Relaxed point defects in As2O5 (P41212)

Each is one defect in a periodic cell, named by the atoms that it adds and removes. Nearby atoms may have rearranged, and its site needn't be the most stable one. Unless it was free, the lattice is the bulk crystal's, which may come from another functional.

One O vacancy (As24O59, charge +2), loosely relaxed in r2SCAN:
83
Lattice="0 8.6094 4.6336 -8.6094 0 4.6336 8.6094 0 9.2672" pbc="T T T"
O -2.102 0.219 1.512
O 1.316 2.115 3.348
O -0.503 0.454 3.539
O -2.18 4.548 4.283
O -3.005 2.073 4.587
As 0.865 0.792 4.653
O -0.146 2.11 5.392
O 2.293 1.437 5.616
As -1.795 1.824 5.715
As -5.109 5.213 5.783
O -1.246 6.413 5.816
O 0.538 8.294 5.833
O -2.087 0.196 6.112
O 2.139 4.078 6.582
O -6.398 4.214 6.68
O -3.736 4.799 6.921
O -5.541 6.646 6.92
O 2.966 6.567 6.925
As 2.423 2.43 6.987
O -1.865 2.956 6.988
As -0.858 7.789 6.968
O -4.495 2.272 7.208
O 4.072 2.144 7.293
O 0.205 6.511 7.728
As -5.919 3.03 7.792
As -3.244 3.43 7.965
O -2.306 7.241 7.987
O -0.491 0.481 8.093
As 5.11 3.414 8.096
As -6.745 6.78 8.091
O 1.326 2.269 8.246
As 1.833 6.726 8.18
O -6.532 8.428 8.532
O 2.132 8.37 8.506
O -2.196 4.49 8.945
O -2.98 2.05 9.127
O -4.92 3.772 9.092
O 5.554 2.038 9.236
O 3.743 3.845 9.18
As 0.82 0.82 9.277
As -2.475 6.159 9.269
O -6.626 5.64 9.36
O 1.952 5.602 9.425
O -4.158 6.347 9.569
O 4.448 6.387 9.579
O -0.228 2.076 10.092
As -1.886 1.811 10.404
As 6.714 1.887 10.445
As 3.43 5.108 10.436
O 2.2 1.269 10.464
As -5.24 5.199 10.484
O -1.34 6.326 10.501
O 0.518 8.119 10.469
O -2.148 0.138 10.653
O 2.186 4.039 11.296
O -3.848 4.659 11.423
O 4.824 4.74 11.498
O 2.991 6.529 11.538
As -0.845 7.746 11.598
As 2.483 2.4 11.674
O -2.07 2.874 11.695
O 6.636 2.965 11.734
O 4.154 2.196 11.931
O 0.201 6.482 12.403
O -0.533 0.51 12.555
O -2.305 7.267 12.626
O 6.334 7.288 12.601
As 5.167 3.496 12.745
As 1.855 6.752 12.76
O 1.588 2.221 13.146
O 2.106 8.421 13.083
O -2.247 4.495 13.474
As 0.649 0.808 13.753
O 3.821 3.912 13.859
As -2.509 6.139 13.861
As 6.188 6.205 13.885
O 2.03 5.704 14.074
O 4.546 6.482 14.264
O -0.271 2.131 14.578
O 0.453 8.051 14.993
O -1.372 6.25 15.111
As -0.89 7.688 16.105
O 0.205 6.524 17.015

One As vacancy (As23O60, charge -5), loosely relaxed in r2SCAN:
83
Lattice="0 8.6094 4.6336 -8.6094 0 4.6336 8.6094 0 9.2672" pbc="T T T"
O -1.824 0.19 1.365
O -0.546 0.455 3.579
O 1.378 2.253 3.585
O -2.221 4.517 4.227
As 0.856 0.858 4.615
O -3.03 2.049 4.613
O -0.213 2.129 5.452
O -6.154 1.146 5.743
O 2.286 1.339 5.725
As -1.872 1.872 5.809
As -5.162 5.077 5.863
O -1.326 6.296 5.878
O -2.118 0.21 6.157
O 0.805 7.705 6.378
O -6.38 3.993 6.613
O 2.177 4.112 6.58
O -5.737 6.482 6.8
As -6.133 2.285 6.873
As 2.474 2.47 6.95
O 3.034 6.555 6.901
O -3.812 4.724 7.005
As -0.822 7.702 7.037
O -1.987 2.931 7.114
O 4.116 2.175 7.318
O -4.465 2.16 7.45
As 1.638 6.836 7.872
O -2.386 7.318 7.966
O -0.448 0.484 8.075
As 5.202 3.46 8.106
O -0.061 6.39 8.131
O 1.34 2.28 8.172
As -3.439 3.378 8.228
As -6.683 6.98 8.152
O -6.237 8.519 8.329
O 2.1 8.354 8.573
O -2.166 4.529 8.929
O 5.699 2.07 9.226
O 3.837 3.836 9.19
O 2.04 5.712 9.185
As -2.433 6.179 9.232
As 0.857 0.854 9.285
O -4.776 3.841 9.336
O -6.544 5.701 9.311
O -2.897 2.048 9.351
O -4.071 6.438 9.62
O 4.523 6.444 9.602
O -0.254 2.1 9.961
O 2.255 1.375 10.311
As 3.373 5.17 10.304
As 6.98 1.931 10.382
As -5.151 5.201 10.426
O -1.366 6.367 10.523
O 0.483 8.165 10.459
As -1.772 1.638 10.662
O 2.159 4.14 11.083
O 2.927 6.618 11.422
O 4.724 4.795 11.521
O -2.05 3.033 11.636
O -3.822 4.784 11.579
As -0.83 7.783 11.583
As 2.286 2.471 11.659
O 6.484 2.873 11.737
O 3.995 2.228 11.92
O -0.906 0.805 12.159
O 0.204 6.494 12.378
O -2.249 7.247 12.641
As 5.076 3.45 12.669
As 1.866 6.736 12.726
O 6.291 7.286 12.652
O 1.149 2.448 12.79
O 2.127 8.395 13.08
O -2.173 4.542 13.543
O 3.829 3.835 13.897
O 2.04 5.582 13.925
As -2.437 6.179 13.932
As 6.152 6.157 13.9
O 4.511 6.39 14.302
O -0.091 2.378 14.837
O 0.454 8.062 14.954
O -2.224 8.55 15.032
O -1.297 6.228 15.198
As -0.911 7.792 16.127
O 0.186 6.785 17.165

One As vacancy (As23O60, charge -4, atomic moments summing to 0.9 μB), loosely relaxed in r2SCAN:
83
Lattice="0 8.6094 4.6336 -8.6094 0 4.6336 8.6094 0 9.2672" pbc="T T T"
O -1.798 0.196 1.362
O -0.54 0.456 3.582
O 1.345 2.266 3.603
O -2.217 4.52 4.233
As 0.85 0.844 4.638
O -3.024 2.046 4.599
O -0.216 2.118 5.468
O 2.285 1.339 5.724
O -6.247 1.186 5.768
As -1.875 1.862 5.807
As -5.16 5.098 5.852
O -1.319 6.3 5.881
O -2.127 0.201 6.149
O 0.815 7.715 6.38
O -6.4 4.025 6.614
O 2.176 4.112 6.576
O -5.727 6.517 6.806
As -6.158 2.34 6.929
As 2.474 2.47 6.95
O 3.033 6.554 6.905
O -3.828 4.725 7.002
As -0.808 7.696 7.046
O -2.013 2.928 7.102
O 4.117 2.175 7.323
O -4.494 2.156 7.434
As 1.646 6.832 7.886
O -2.376 7.318 7.967
O -0.462 0.482 8.067
As 5.201 3.461 8.103
O -0.049 6.383 8.134
O 1.34 2.28 8.173
As -3.442 3.383 8.224
As -6.689 6.983 8.15
O -6.245 8.543 8.363
O 2.101 8.36 8.575
O -2.173 4.53 8.919
O 5.716 2.072 9.227
O 3.837 3.828 9.201
O 2.045 5.705 9.2
As -2.439 6.178 9.232
As 0.844 0.849 9.262
O -2.907 2.052 9.335
O -4.787 3.841 9.325
O -6.545 5.717 9.311
O -4.078 6.437 9.617
O 4.526 6.44 9.611
O -0.248 2.101 9.958
O 2.271 1.345 10.293
As 3.381 5.169 10.306
As 6.984 1.924 10.384
As -5.151 5.199 10.43
O -1.37 6.357 10.522
O 0.481 8.149 10.467
As -1.777 1.651 10.648
O 2.158 4.114 11.095
O 2.926 6.593 11.434
O 4.727 4.781 11.524
As 2.345 2.451 11.601
O -2.05 3.036 11.631
O -3.824 4.782 11.579
As -0.842 7.77 11.583
O 6.521 2.884 11.732
O 4.029 2.209 11.919
O -0.899 0.814 12.154
O 0.196 6.484 12.385
O -2.258 7.245 12.642
As 5.097 3.454 12.68
As 1.857 6.733 12.726
O 6.295 7.293 12.652
O 1.191 2.367 12.759
O 2.117 8.392 13.065
O -2.172 4.536 13.547
O 3.824 3.83 13.897
O 2.036 5.587 13.939
As -2.436 6.175 13.932
As 6.161 6.165 13.901
O 4.515 6.393 14.297
O -0.064 2.364 14.802
O 0.454 8.07 14.952
O -2.228 8.565 15.033
O -1.296 6.236 15.198
As -0.917 7.801 16.121
O 0.192 6.81 17.17

One interstitial O atom (As24O61, charge -2), loosely relaxed in r2SCAN:
85
Lattice="0 8.6094 4.6336 -8.6094 0 4.6336 8.6094 0 9.2672" pbc="T T T"
O -2.103 0.009 1.453
O -0.539 0.375 3.445
O 1.065 2.278 3.357
O -2.11 4.276 4.33
As 0.773 0.918 4.58
O -3.115 1.836 4.568
As -2.265 5.966 4.587
O -4.732 3.709 4.739
O -0.393 2.088 5.362
O 2.118 1.722 5.501
O -6.388 1.458 5.581
As -1.985 1.677 5.815
As -5.072 5.124 5.803
O -1.101 6.205 5.794
O 0.542 8.153 5.769
O -6.394 4.152 6.665
O 2.233 4.164 6.698
As -6.261 2.477 6.919
As -0.768 7.649 6.914
O -3.772 4.664 6.986
O -5.408 6.544 6.965
O 3.153 6.617 6.973
As 2.158 2.397 7.088
O -2.16 2.729 7.123
O -4.663 2.124 7.387
O 3.86 2.207 7.442
O 0.36 6.469 7.72
O 1.767 0.685 7.805
O -2.168 7.004 7.957
O -0.733 0.546 8.083
O 0.827 2.797 8.144
As -6.601 6.792 8.11
As -3.545 3.371 8.173
As 4.987 3.368 8.225
As 1.971 6.833 8.156
O -6.476 8.481 8.382
O 2.111 8.524 8.406
O -2.194 4.332 9.008
As 0.635 1.183 9.094
O -3.215 1.929 9.3
O 5.398 1.916 9.329
O -4.843 3.865 9.283
As -2.306 6.018 9.33
O 3.762 3.91 9.401
O -6.51 5.8 9.467
O 2.114 5.835 9.495
O -3.937 6.35 9.733
O 4.681 6.414 9.7
O 2.096 1.745 10.121
O -0.473 2.207 10.106
As 6.649 1.692 10.431
O 0.526 8.196 10.365
As -2.053 1.738 10.502
As -5.111 5.12 10.529
O -1.064 6.219 10.472
As 3.52 5.275 10.582
O -2.094 8.601 10.696
O -2.151 0.048 10.752
O 2.213 4.28 11.398
As 2.347 2.582 11.542
O 3.189 6.719 11.595
As -0.681 7.731 11.606
O 6.519 2.749 11.737
O -3.774 4.693 11.657
O 4.847 4.728 11.696
O 3.965 2.173 11.94
O -2.207 2.719 11.854
O 0.546 6.771 12.502
O 6.502 7.008 12.541
O -2.13 7.024 12.555
O -0.511 0.373 12.71
O 1.177 2.29 12.727
As 5.115 3.329 12.792
As 2.261 7.04 13.027
O -2.225 4.331 13.661
As 0.804 0.851 13.832
As -2.332 6.022 13.887
O 2.204 5.546 13.954
O 3.068 8.03 14.02
O 4.753 6.256 14.321
O -0.348 2.051 14.616
O 0.505 8.345 14.93
O -1.094 6.265 15.012
As -0.72 7.717 16.087
O 0.408 6.498 16.863

One interstitial O atom (As24O61, charge -1, atomic moments summing to 0.9 μB), loosely relaxed in r2SCAN:
85
Lattice="0 8.6094 4.6336 -8.6094 0 4.6336 8.6094 0 9.2672" pbc="T T T"
O -2.105 0.042 1.453
O 1.12 2.296 3.437
O -0.54 0.396 3.451
O -2.155 4.314 4.334
As 0.762 0.897 4.595
O -3.125 1.889 4.611
As -2.3 5.998 4.599
O -4.804 3.762 4.676
O -0.368 2.095 5.384
O -6.395 1.459 5.597
O 2.162 1.598 5.588
As -1.972 1.696 5.831
As -5.107 5.126 5.805
O -1.127 6.234 5.79
O 0.538 8.17 5.778
O -2.08 0.011 6.078
O -6.418 4.151 6.647
O 2.204 4.243 6.666
As -6.259 2.478 6.932
O -3.782 4.655 6.948
As -0.777 7.676 6.908
As 2.266 2.552 6.978
O -5.441 6.557 6.961
O 3.158 6.642 6.979
O -2.134 2.739 7.151
O -4.653 2.14 7.392
O 3.884 2.197 7.429
O 0.346 6.484 7.71
O -2.178 7.042 7.943
O 1.808 0.247 8.037
O -0.698 0.509 8.105
O 0.975 2.542 8.082
As -6.632 6.81 8.113
As -3.539 3.39 8.167
As 5.028 3.392 8.214
As 1.959 6.84 8.152
O -6.496 8.494 8.378
O 2.105 8.526 8.422
O -2.205 4.368 8.989
As 0.668 1.033 9.154
O 5.42 1.946 9.315
O -3.207 1.967 9.317
O -4.854 3.907 9.269
O 3.754 3.911 9.347
As -2.307 6.052 9.308
O -6.505 5.838 9.48
O 2.091 5.804 9.466
O -3.938 6.4 9.714
O 4.644 6.416 9.688
O 2.129 1.633 10.144
O -0.416 2.173 10.063
As 6.655 1.725 10.439
O 0.526 8.188 10.392
As -2.017 1.76 10.487
As -5.085 5.197 10.496
O -1.091 6.229 10.47
As 3.496 5.256 10.554
O -2.124 0.071 10.742
O 2.198 4.234 11.349
As 2.354 2.545 11.539
O -3.778 4.693 11.62
O 3.139 6.699 11.566
As -0.699 7.7 11.614
O 4.832 4.721 11.654
O -2.169 2.746 11.837
O 6.517 2.766 11.755
O 3.974 2.161 11.945
O 0.481 6.654 12.475
O -2.169 7.047 12.557
O 6.447 7.044 12.553
O -0.529 0.38 12.729
O 1.174 2.288 12.723
As 5.099 3.349 12.789
As 2.187 7.08 12.951
O -2.225 4.362 13.645
As 0.795 0.866 13.84
As -2.357 6.048 13.893
O 3.349 8.002 13.892
O 2.157 5.674 13.999
O 4.706 6.281 14.329
O -0.337 2.076 14.631
O -1.136 6.271 15.039
O 0.522 8.268 14.992
As -0.757 7.701 16.136
O 0.366 6.482 16.917

One interstitial As atom (As25O60, charge +3), loosely relaxed in r2SCAN:
85
Lattice="0 8.6094 4.6336 -8.6094 0 4.6336 8.6094 0 9.2672" pbc="T T T"
O -2.127 0.288 1.58
O -0.38 0.576 3.409
O 1.442 2.275 3.701
O -2.072 4.654 4.167
O -2.695 2.094 4.31
As -7.712 0.569 4.727
As 0.85 0.787 4.714
As -2.388 6.256 4.659
O -4.52 3.771 4.821
O -0.141 2.097 5.534
As -5.033 5.188 5.73
O -6.319 1.042 5.806
As -1.831 1.953 5.76
O 0.323 7.947 5.777
O 2.247 1.151 5.859
O -1.559 6.337 6.12
O -2.167 0.339 6.217
O -6.651 3.778 6.193
O 2.123 3.987 6.532
O 2.64 6.54 6.611
O -2.207 3.251 6.781
As -6.167 2.231 7
As 2.478 2.382 6.994
As -0.933 7.775 7.095
O -4.222 4.864 7.229
O -4.514 2.227 7.273
O 4.15 2.213 7.311
O 0.098 6.519 7.906
O -0.317 0.585 8.002
As -6.784 6.61 8.044
As -3.437 3.489 8.134
As 5.175 3.512 8.073
As 1.794 6.703 8.065
O -2.315 7.476 8.235
O 1.574 2.253 8.421
O -6.42 8.218 8.537
O 2.11 8.336 8.495
O -2.171 4.625 8.816
O -2.718 2.023 8.945
O 5.906 2.043 8.968
O -6.488 5.314 9.063
O 2.126 5.459 9.152
As 0.871 0.821 9.31
As -2.519 6.213 9.346
O -4.575 3.665 9.497
O 4.034 3.725 9.463
O -4.193 6.369 9.628
O 4.489 6.427 9.582
O -0.141 2.096 10.14
As -1.824 1.925 10.381
As 6.749 1.897 10.406
As -5.21 5.075 10.424
As 3.468 5.165 10.366
O 0.348 8.023 10.366
O 2.202 1.134 10.618
O -1.548 6.361 10.716
O -2.128 0.318 10.875
O 2.153 4.088 11.143
O 2.824 6.644 11.282
O 6.586 3.221 11.433
As 2.56 2.485 11.525
O -2.097 3.198 11.459
As -0.92 7.84 11.623
O 4.628 4.929 11.747
O -4.035 4.908 11.776
O 4.185 2.261 11.94
O 0.154 6.522 12.443
As 1.826 6.78 12.614
O -0.251 0.58 12.665
As 5.263 3.561 12.703
O -2.233 7.51 12.849
O 6.416 7.524 12.839
O 1.584 2.414 13.015
O 2.188 8.314 13.226
O -2.127 4.616 13.458
O 2.157 5.38 13.65
As -2.458 6.234 13.923
As 0.804 3.829 13.987
O 4.534 6.46 14.248
O -0.096 2.059 14.74
O 0.355 8.04 14.954
O -1.492 6.341 15.31
O 2.596 6.482 15.797
As -0.866 7.816 16.231
O 0.137 6.524 17.087

O in place of one As atom (As23O61, charge +1), loosely relaxed in r2SCAN:
84
Lattice="0 8.6094 4.6336 -8.6094 0 4.6336 8.6094 0 9.2672" pbc="T T T"
O -2.225 0.288 1.734
O 1.289 2.23 3.543
O -0.527 0.502 3.563
O -2.278 4.545 4.349
O -2.947 2.025 4.529
As 0.882 0.855 4.699
O -0.179 2.108 5.496
O -0.537 7.224 5.585
O -6.351 1.27 5.665
O 2.321 1.346 5.691
O 0.681 8.066 5.749
As -1.855 1.861 5.791
As -5.151 5.057 5.781
O -2.085 0.184 6.105
O -6.442 4.041 6.581
O 2.173 4.102 6.596
As -6.192 2.386 6.934
As 2.468 2.46 6.948
O -3.822 4.705 6.923
O -5.575 6.513 6.854
O 2.922 6.558 6.878
O -2.04 2.885 7.118
As -1.015 7.803 7.202
O -4.543 2.123 7.303
O 4.107 2.188 7.317
O 0.127 6.54 7.903
O -2.389 7.005 7.893
O -0.503 0.494 8.122
As -3.502 3.394 8.113
As 5.154 3.457 8.13
As -6.713 6.735 8.068
As 1.814 6.741 8.139
O 1.302 2.314 8.159
O -6.476 8.421 8.304
O 2.079 8.405 8.452
O -2.229 4.414 8.975
As 0.874 0.89 9.197
O -3.039 1.969 9.237
O 5.636 2.02 9.197
O -4.836 3.816 9.244
O 3.816 3.836 9.258
As -2.484 6.049 9.331
O 2.002 5.614 9.369
O -6.6 5.665 9.361
O -4.121 6.404 9.636
O 4.474 6.44 9.586
O -0.207 2.069 10.097
O 2.303 1.362 10.274
As -1.87 1.832 10.442
As -5.178 5.137 10.434
As 3.447 5.164 10.428
As 6.736 1.871 10.469
O -1.304 6.344 10.477
O 0.512 8.134 10.466
O -2.078 0.144 10.809
O 2.194 4.105 11.239
As 2.506 2.457 11.541
O 2.938 6.596 11.467
O -3.821 4.76 11.561
O 4.777 4.827 11.562
As -0.84 7.779 11.598
O -2.016 2.937 11.708
O 6.632 3.058 11.651
O 4.149 2.228 11.913
O 0.184 6.512 12.418
O -2.275 7.271 12.648
O -0.52 0.367 12.728
O 1.315 2.254 12.748
As 1.853 6.761 12.741
As 5.199 3.548 12.758
O 5.927 7.09 12.796
O 2.108 8.44 13.011
O -2.193 4.527 13.566
As 0.882 0.856 13.78
O 5.784 6.392 13.818
O 3.764 3.795 13.851
As -2.485 6.174 13.909
O 2.005 5.661 14.011
O 4.373 6.439 14.125
O -0.213 2.006 14.675
O 0.58 8.113 14.961
O -1.415 6.341 15.238
As -0.682 7.766 16.069
O 0.237 6.482 16.944

O in place of one As atom (As23O61, charge +3, atomic moments summing to 1.7 μB), loosely relaxed in r2SCAN:
84
Lattice="0 8.6094 4.6336 -8.6094 0 4.6336 8.6094 0 9.2672" pbc="T T T"
O -1.872 0.127 1.332
O -2.109 2.601 2.718
O -0.436 0.411 3.37
O 1.221 2.231 3.417
O -2.181 4.508 4.221
As 0.834 0.846 4.635
As -2.343 6.154 4.601
O -3.233 2.177 4.855
O -0.293 2.095 5.304
O 2.234 1.494 5.6
O -6.194 1.438 5.653
As -1.894 1.768 5.774
As -5.057 5.229 5.811
O -1.114 6.393 5.784
O -6.374 0.279 5.95
O -2.1 0.097 6.036
O 2.07 4.124 6.541
O -6.385 4.184 6.597
O -3.628 4.61 6.782
As 2.343 2.477 6.97
O -5.31 6.465 7.114
O 3.096 6.489 7.142
As -1.009 7.643 7.096
O -1.87 2.724 7.186
O 3.948 2.084 7.382
O -4.54 2.201 7.361
O 0.28 6.509 7.659
As -5.976 3.063 7.782
As -3.29 3.353 8.008
O -2.396 7.139 8.013
O -0.586 0.391 8.125
O 1.118 2.293 8.1
As 5.033 3.347 8.106
As -6.627 6.954 8.062
O -6.441 8.601 8.097
As 1.867 6.774 8.265
O 2.126 8.436 8.515
O -5.024 3.919 9.021
O -2.229 4.44 8.956
O 3.651 3.96 9.063
As 0.78 0.859 9.19
O -3.145 2.073 9.32
O 5.4 2.065 9.421
As -2.505 6.073 9.361
O -6.622 5.984 9.507
O 1.935 5.756 9.591
O -4.133 6.404 9.696
O 4.509 6.401 9.68
O -0.3 2.067 10.052
O 2.223 1.378 10.217
As -1.927 1.744 10.439
O -1.229 6.279 10.428
O 0.499 8.156 10.436
As 6.72 1.882 10.471
As 3.444 5.089 10.46
As -5.281 5.24 10.517
O -2.094 0.045 10.665
O 2.195 4.031 11.236
O -3.864 4.512 11.322
O 4.882 4.512 11.363
As 2.381 2.362 11.576
As -0.825 7.698 11.566
O 3.152 6.423 11.709
O -2.126 2.665 11.834
O 3.964 2.081 12.117
O 0.256 6.452 12.368
O -2.315 7.16 12.533
O 6.471 7.242 12.57
O -0.557 0.725 12.687
O 1.016 2.502 12.684
As 5.072 3.424 12.776
As 1.895 6.766 12.777
O 2.04 8.466 12.962
O 0.405 1.165 13.348
O -2.291 4.428 13.412
O 3.719 4.079 13.726
As -2.522 6.064 13.786
O 2.076 5.943 14.241
O 4.672 6.509 14.34
O -0.335 2.411 14.69
O -1.278 6.122 14.966
O 0.502 8.143 15.044
As -0.845 7.489 15.951
O 0.305 6.564 16.978

O in place of one As atom (As23O61, charge -1, atomic moments summing to 1.7 μB), loosely relaxed in r2SCAN:
84
Lattice="0 8.6094 4.6336 -8.6094 0 4.6336 8.6094 0 9.2672" pbc="T T T"
O -2.062 0.367 1.699
O 1.156 2.102 3.388
O -0.552 0.24 3.752
O -2.43 4.426 4.514
O -3.116 1.906 4.629
As 0.861 0.832 4.681
O -0.246 2.127 5.398
O -1.177 6.72 5.37
O -6.297 1.492 5.544
O 2.344 1.52 5.527
As -5.321 5.124 5.702
As -1.886 1.776 5.775
O 0.583 8.385 5.998
O -2.009 0.121 6.17
O 2.287 4.12 6.609
O -3.805 4.661 6.669
O -6.425 4.08 6.768
As 2.481 2.453 6.932
As -6.186 2.419 6.953
O -5.538 6.519 6.971
O 3.156 6.557 6.97
As -0.809 7.84 6.972
O -2.046 2.823 7.105
O -4.557 2.126 7.376
O 4.107 2.14 7.353
O 0.264 6.436 7.52
O -2.239 7.036 7.756
O 1.245 2.193 8.039
As -3.48 3.483 8.022
As 5.165 3.438 8.136
As 1.876 6.719 8.069
As -6.711 6.757 8.135
O -0.551 0.37 8.27
O -6.53 8.425 8.468
O 2.098 8.363 8.475
O -2.192 4.501 8.838
O -4.82 3.987 9.108
O 3.78 3.91 9.164
As -2.347 6.158 9.215
As 0.862 0.812 9.25
O -3.067 2.109 9.306
O 5.57 2.083 9.332
O 1.978 5.627 9.336
O -6.553 5.794 9.514
O 4.536 6.431 9.636
O -3.972 6.473 9.65
O -0.21 2.116 10.047
O 2.309 1.432 10.199
O -1.097 6.376 10.32
As -1.856 1.849 10.44
As -5.061 5.187 10.428
As 3.439 5.165 10.444
As 6.779 1.99 10.508
O 0.662 8.284 10.631
O -2.083 0.183 10.83
O 2.171 4.083 11.21
O 2.878 6.542 11.442
As 2.439 2.441 11.541
O -3.693 4.665 11.463
O 4.773 4.677 11.527
As -0.689 7.698 11.641
O -1.978 2.84 11.811
O 6.617 3.003 11.846
O 4.075 2.132 11.935
O 0.341 6.505 12.428
O -2.226 7.095 12.527
O 1.189 2.196 12.653
O 6.354 6.972 12.67
As 5.047 3.44 12.817
O -0.573 0.333 12.929
As 2.102 6.638 12.983
O 2.111 8.374 13.13
O -2.192 4.48 13.608
O 3.604 3.746 13.818
O 3.777 6.402 13.844
As 0.839 0.904 13.892
As -2.43 6.148 13.9
O 6.292 7.143 14.006
O 1.633 5.453 14.169
O -0.216 2.234 14.643
O -1.308 6.369 15.145
O 0.575 8.226 15.214
As -0.775 7.745 16.236
O 0.274 6.446 16.986

O in place of one As atom (As23O61, charge -3), loosely relaxed in r2SCAN:
84
Lattice="0 8.6094 4.6336 -8.6094 0 4.6336 8.6094 0 9.2672" pbc="T T T"
O -2.096 0.253 1.486
O -0.495 0.4 3.473
O 1.294 2.222 3.528
O -3.214 1.631 4.468
As 0.813 0.834 4.628
As -7.703 0.89 4.635
O -4.912 3.673 4.627
O -2.186 3.775 4.716
O -0.2 2.103 5.412
As -1.944 2.052 5.57
O -1.145 6.428 5.559
O -6.264 1.343 5.687
O 2.301 1.384 5.67
As -5.311 5.11 5.651
O 0.569 8.217 5.811
O -1.985 0.288 6.112
O 2.237 4.115 6.6
O -6.447 4.071 6.691
O -3.9 4.799 6.817
O -5.724 6.558 6.817
As -0.841 7.758 6.846
O 3.018 6.609 6.858
As -6.153 2.43 6.966
As 2.479 2.455 6.953
O -2.063 2.84 7.108
O 4.146 2.235 7.287
O -4.519 2.173 7.356
O 0.234 6.459 7.647
O -2.286 7.192 7.876
As -3.457 3.522 8.018
O -0.463 0.558 8.134
As 5.202 3.502 8.107
As 1.868 6.732 8.095
As -6.753 6.772 8.113
O 1.418 2.271 8.241
O -6.456 8.427 8.446
O 2.109 8.391 8.448
O -2.197 4.562 8.85
O 5.721 2.058 9.121
O -4.774 3.9 9.218
As -2.42 6.216 9.238
As 0.848 0.789 9.293
O -3.012 2.111 9.251
O 3.904 3.83 9.296
O 2.086 5.564 9.273
O -6.572 5.687 9.395
O -4.075 6.463 9.605
O 4.532 6.408 9.665
O -0.184 2.107 10.098
O 2.244 1.256 10.387
As -1.85 1.892 10.433
As 6.797 1.889 10.412
As -5.121 5.187 10.413
O 0.559 8.14 10.421
As 3.509 5.136 10.504
O -1.306 6.378 10.489
O -2.146 0.263 10.884
O 2.178 4.057 11.167
O 2.806 6.524 11.412
As 2.464 2.431 11.57
O -3.793 4.818 11.574
As -0.772 7.848 11.59
O 6.589 2.941 11.691
O -1.975 3.049 11.664
O 4.795 4.716 11.701
O 4.114 2.162 11.818
O 0.261 6.623 12.438
O -0.378 0.586 12.721
O -2.247 7.325 12.689
O 1.395 2.323 12.863
As 5.141 3.308 12.868
As 2.034 6.636 12.956
O 6.384 7.557 12.98
O 2.103 8.375 13.136
O -2.145 4.559 13.557
O 3.759 6.394 13.805
As -2.414 6.208 13.937
O 1.622 5.349 14.04
O 6.356 6.502 13.959
O -0.148 2.152 14.727
O 0.393 8.097 15.082
O -1.464 6.343 15.319
As -0.879 7.784 16.341
O 0.202 6.519 17.088

O in place of one As atom (As23O61, charge -5), loosely relaxed in r2SCAN:
84
Lattice="0 8.6094 4.6336 -8.6094 0 4.6336 8.6094 0 9.2672" pbc="T T T"
O 0.062 2.657 1.684
O -2.195 0.496 1.933
O -0.465 0.452 3.721
O 1.508 2.241 3.759
O -2.084 4.58 4.168
O -2.682 2.012 4.335
As 0.945 0.842 4.706
O -4.489 3.716 4.857
O -0.099 2.071 5.616
O -6.177 1.097 5.76
O 2.371 1.206 5.846
As -1.798 1.853 5.76
As -5.141 5.051 5.835
O -1.406 6.454 5.901
O 0.275 8.421 5.966
O -2.057 0.191 6.111
O -6.478 4.055 6.518
O 2.131 4.036 6.553
As -6.508 2.33 6.743
O 2.762 6.605 6.677
O -2.129 3.033 6.898
As 2.547 2.431 6.99
As -1.006 7.879 7.093
O -3.988 4.86 7.205
O -4.65 2.263 7.337
O 4.156 2.139 7.465
O 0.159 6.536 7.795
O -0.36 0.49 7.993
As -3.566 3.323 8.138
As 5.315 3.441 8.134
As 1.824 6.735 8.077
As -6.664 6.92 8.066
O -2.349 7.261 8.118
O 1.461 2.27 8.26
O -6.095 8.394 8.38
O 2.179 8.336 8.522
O -2.155 4.45 8.864
O 6.166 2.097 9.033
O -2.883 1.938 9.109
O -6.451 5.549 9.125
O 2.183 5.467 9.116
As 0.874 0.853 9.296
As -2.426 6.049 9.301
O 8.209 0.491 9.529
O -4.647 3.72 9.536
O 4.125 3.717 9.469
O 4.581 6.372 9.622
O -0.288 2.118 9.834
O -4.029 6.378 9.758
As 7.233 1.899 10.434
As -5.182 5.133 10.432
As 3.492 5.089 10.421
O 0.572 8.053 10.442
O 2.179 1.324 10.47
As -1.826 1.646 10.503
O -1.257 6.292 10.497
O 2.176 4.087 11.067
O 6.276 3.152 11.328
O 2.839 6.636 11.263
O -2.215 3.111 11.355
As -0.775 7.753 11.568
As 2.271 2.472 11.773
O -4.037 4.839 11.822
O 4.587 4.925 11.816
O -0.904 0.895 11.941
O 3.97 2.248 12.037
O 0.24 6.487 12.42
O -2.225 7.269 12.6
O 6.29 7.377 12.649
As 5.184 3.443 12.665
As 1.922 6.725 12.689
O 1.153 2.536 12.931
O 2.196 8.358 13.136
O -2.025 4.601 13.369
O 2.235 5.409 13.673
As -2.377 6.183 13.889
As 6.173 6.191 13.862
O 4.547 6.385 14.319
O 0.407 8.031 14.88
O -2.265 8.525 14.97
O -1.309 6.207 15.209
O 2.684 6.489 15.837
As -0.938 7.812 16.088
O 0.185 6.83 17.15
